Relaxed surfaces of AuTa3 (P4mm)

Miller indices refer to the conventional cell with roughly a = 3.3 Å, c = 19.3 Å. A slab's termination, or an adsorbate's site, needn't be the most stable one. Unless it was free, the lattice is the bulk crystal's, which may come from another functional.

A (001) slab (3 Au and 9 Ta atoms), relaxed in r2SCAN with the first 6 atoms held:
12
Lattice="3.3572 0 0 0 3.3572 0 0 0 32.2435" pbc="T T F"
Ta 0 0 12.149
Ta 1.679 1.679 13.715
Au 0 0 15.31
Ta 1.679 1.679 16.933
Ta 0 0 18.451
Ta 1.679 1.679 20.072
Au 1.679 1.679 7.444
Ta 0 0 8.971
Ta 1.679 1.679 10.546
Ta 0 0 21.703
Ta 1.679 1.679 23.234
Au 0 0 24.785

A (001) slab with H added as an adsorbate (12 Au, 1 H and 36 Ta atoms), relaxed in r2SCAN with the first 24 atoms held:
49
Lattice="6.7143 0 0 0 6.7143 0 0 0 32.2435" pbc="T T F"
Au 0 0 6.208
Au 3.357 0 6.208
Au 0 3.357 6.208
Au 3.357 3.357 6.208
Ta 1.679 1.679 7.76
Ta 5.036 1.679 7.76
Ta 1.679 5.036 7.76
Ta 5.036 5.036 7.76
Ta 0 0 9.29
Ta 3.357 0 9.29
Ta 0 3.357 9.29
Ta 3.357 3.357 9.29
Ta 1.679 1.679 10.921
Ta 5.036 1.679 10.921
Ta 1.679 5.036 10.921
Ta 5.036 5.036 10.921
Ta 0 0 12.542
Ta 3.357 0 12.542
Ta 0 3.357 12.542
Ta 3.357 3.357 12.542
Ta 1.679 1.679 14.061
Ta 5.036 1.679 14.061
Ta 1.679 5.036 14.061
Ta 5.036 5.036 14.061
Au 0 0.012 15.685
Au 3.357 0.015 15.69
Au 0 3.348 15.689
Au 3.357 3.342 15.683
Ta 1.678 1.68 17.281
Ta 5.036 1.68 17.281
Ta 1.681 5.036 17.265
Ta 5.034 5.036 17.265
Ta 3.357 3.354 18.85
Ta 0 0.01 18.852
Ta 3.357 0.011 18.855
Ta 0 3.359 18.854
Ta 1.677 5.05 20.428
Ta 5.038 5.05 20.428
Ta 1.669 1.677 20.466
Ta 5.046 1.677 20.466
Ta 0 3.432 21.999
Ta 3.357 3.386 22.025
Ta 3.357 6.682 22.015
Ta 0 6.656 22.114
Au 1.718 1.725 23.512
Au 4.996 1.725 23.512
Au 1.737 4.959 23.607
Au 4.978 4.959 23.607
H 0 0.847 24.01

A (001) slab with H added as an adsorbate (12 Au, 1 H and 36 Ta atoms), relaxed in r2SCAN with the first 24 atoms held:
49
Lattice="6.7143 0 0 0 6.7143 0 0 0 32.2435" pbc="T T F"
Au 0 0 6.208
Au 3.357 0 6.208
Au 0 3.357 6.208
Au 3.357 3.357 6.208
Ta 1.679 1.679 7.76
Ta 5.036 1.679 7.76
Ta 1.679 5.036 7.76
Ta 5.036 5.036 7.76
Ta 0 0 9.29
Ta 3.357 0 9.29
Ta 0 3.357 9.29
Ta 3.357 3.357 9.29
Ta 1.679 1.679 10.921
Ta 5.036 1.679 10.921
Ta 1.679 5.036 10.921
Ta 5.036 5.036 10.921
Ta 0 0 12.542
Ta 3.357 0 12.542
Ta 0 3.357 12.542
Ta 3.357 3.357 12.542
Ta 1.679 1.679 14.061
Ta 5.036 1.679 14.061
Ta 1.679 5.036 14.061
Ta 5.036 5.036 14.061
Au 3.363 0.011 15.689
Au 6.705 0.009 15.683
Au 3.365 3.349 15.682
Au 6.703 3.352 15.689
Ta 1.675 1.683 17.272
Ta 5.032 1.682 17.282
Ta 1.677 5.037 17.261
Ta 5.032 5.039 17.272
Ta 6.704 0.011 18.849
Ta 3.355 3.36 18.847
Ta 3.353 0.012 18.853
Ta 6.702 3.361 18.853
Ta 1.657 1.678 20.448
Ta 1.665 5.049 20.414
Ta 5.036 5.057 20.448
Ta 5.033 1.681 20.467
Ta 0.025 3.406 22.001
Ta 3.317 3.398 22.016
Ta 3.309 6.689 22.001
Ta 0.031 6.683 22.126
Au 4.978 1.736 23.48
Au 1.771 1.729 23.559
Au 4.985 4.943 23.559
Au 1.734 4.981 23.626
H 6.248 0.467 24.025

A (001) slab with H added as an adsorbate (12 Au, 1 H and 36 Ta atoms), relaxed in r2SCAN with the first 24 atoms held:
49
Lattice="6.7143 0 0 0 6.7143 0 0 0 32.2435" pbc="T T F"
Au 1.679 1.679 6.194
Au 5.036 1.679 6.194
Au 1.679 5.036 6.194
Au 5.036 5.036 6.194
Ta 0 0 7.721
Ta 3.357 0 7.721
Ta 0 3.357 7.721
Ta 3.357 3.357 7.721
Ta 1.679 1.679 9.296
Ta 5.036 1.679 9.296
Ta 1.679 5.036 9.296
Ta 5.036 5.036 9.296
Ta 0 0 10.899
Ta 3.357 0 10.899
Ta 0 3.357 10.899
Ta 3.357 3.357 10.899
Ta 1.679 1.679 12.465
Ta 5.036 1.679 12.465
Ta 1.679 5.036 12.465
Ta 5.036 5.036 12.465
Au 0 0 14.06
Au 3.357 0 14.06
Au 0 3.357 14.06
Au 3.357 3.357 14.06
Ta 1.677 1.679 15.677
Ta 5.037 1.679 15.687
Ta 1.678 5.036 15.687
Ta 5.038 5.036 15.682
Ta 0 0.001 17.2
Ta 3.354 0.001 17.201
Ta 0 3.356 17.2
Ta 3.354 3.357 17.201
Ta 1.666 1.679 18.826
Ta 5.038 1.679 18.823
Ta 1.666 5.036 18.828
Ta 5.042 5.036 18.821
Ta 3.343 0.004 20.428
Ta 3.343 3.353 20.428
Ta 0.002 0.009 20.468
Ta 0.002 3.348 20.468
Ta 4.96 1.679 21.96
Ta 1.714 5.036 21.978
Ta 5 5.036 21.976
Ta 1.726 1.679 22.078
Au 6.674 3.409 23.493
Au 6.674 6.662 23.493
Au 3.427 3.401 23.583
Au 3.427 6.671 23.583
H 0.754 1.679 23.977
